Relaxed structures: P-4m2 AlGaAs2(001) [zincblende (100)] on Fm-3m BaO(100)

2 cells of AlGaAs2(001) on 2 of BaO(100), with [110] along [001]; the film is strained by −2.4% and −2.4% in the plane and +2.3% along its normal. The learned potential PET-MAD placed the film on the substrate, for up to three pairs of terminations. DFT then relaxed up to 6 Å on each side of the interface, with the rest of the substrate held and the rest of the film rigid, and the same atoms of each slab alone.

The interface (8 Al, 16 As, 14 Ba, 8 Ga and 14 O atoms), relaxed in r2SCAN+rVV10:
60
Lattice="3.9007 3.9007 0 -3.9007 3.9007 0 0 0 53.76" pbc="T T F"
Ba -0.001 3.9 6.88
Ba 3.9 3.9 6.88
O -1.955 5.843 7.018
O 1.946 5.843 7.018
Ba -1.947 1.954 9.609
Ba 1.953 1.954 9.609
O -0.007 3.905 9.551
O 3.893 3.905 9.551
Ba 0 0 12.389
O -1.95 1.95 12.389
O 1.95 1.95 12.389
Ba 0 3.901 12.389
O 0 0 15.148
Ba -1.95 1.95 15.148
Ba 1.95 1.95 15.148
O 0 3.901 15.148
Ba 0 0 17.906
O -1.95 1.95 17.906
O 1.95 1.95 17.906
Ba 0 3.901 17.906
Ba 1.941 1.951 20.638
O -0.024 0.06 20.709
O -0.024 3.842 20.71
Ba 1.926 5.851 20.671
O -1.623 5.852 23.076
Ba -0.029 3.919 23.498
Ba 3.872 3.883 23.498
O -1.944 1.951 23.73
Ga 1.926 5.851 25.64
As 1.896 3.627 26.406
As -2.004 4.175 26.406
Al -0.053 3.906 27.908
Al 3.848 3.897 27.908
As -0.065 1.951 29.352
As -0.044 5.852 29.359
Ga 1.894 1.951 30.79
Ga 1.898 5.851 30.805
As -2.005 3.901 32.242
As 1.896 3.901 32.242
Al -0.055 3.901 33.693
Al 3.846 3.901 33.693
As -0.051 1.951 35.142
As -0.051 5.851 35.142
Ga 1.899 1.951 36.593
Ga 1.899 5.851 36.593
As -2.005 3.901 38.043
As 1.896 3.901 38.043
Al -0.055 3.901 39.493
Al 3.846 3.901 39.493
As -0.051 1.951 40.942
As -0.051 5.851 40.942
Ga 1.899 1.951 42.394
Ga 1.899 5.851 42.394
As -2.004 3.909 43.833
As 1.894 3.893 43.833
Al -0.055 3.902 45.305
Al 3.846 3.901 45.305
As -0.382 1.952 46.827
As 0.271 5.851 46.832
Ga 1.894 1.952 46.897

The strained slab of P-4m2 AlGaAs2(001) [zincblende (100)] alone (8 Al, 16 As and 8 Ga atoms), relaxed in r2SCAN+rVV10:
32
Lattice="3.9007 3.9007 0 -3.9007 3.9007 0 0 0 33.6" pbc="T T F"
Ga 1.888 5.854 6.436
As 1.89 3.584 6.557
As -2.012 4.222 6.556
Al -0.061 3.902 8.094
Al 3.84 3.902 8.094
As -0.068 1.952 9.557
As -0.051 5.852 9.557
Ga 1.891 1.952 10.996
Ga 1.891 5.853 11.006
As -2.009 3.903 12.446
As 1.891 3.903 12.446
Al -0.059 3.903 13.896
Al 3.842 3.903 13.896
As -0.056 1.952 15.345
As -0.056 5.853 15.345
Ga 1.895 1.952 16.796
Ga 1.895 5.853 16.796
As -2.009 3.903 18.246
As 1.891 3.903 18.246
Al -0.059 3.903 19.696
Al 3.842 3.903 19.696
As -0.056 1.952 21.145
As -0.056 5.853 21.145
Ga 1.895 1.952 22.597
Ga 1.895 5.853 22.597
As -2.008 3.911 24.037
As 1.89 3.895 24.037
Al -0.059 3.904 25.508
Al 3.842 3.903 25.508
As -0.387 1.953 27.03
As 0.266 5.853 27.035
Ga 1.889 1.954 27.1
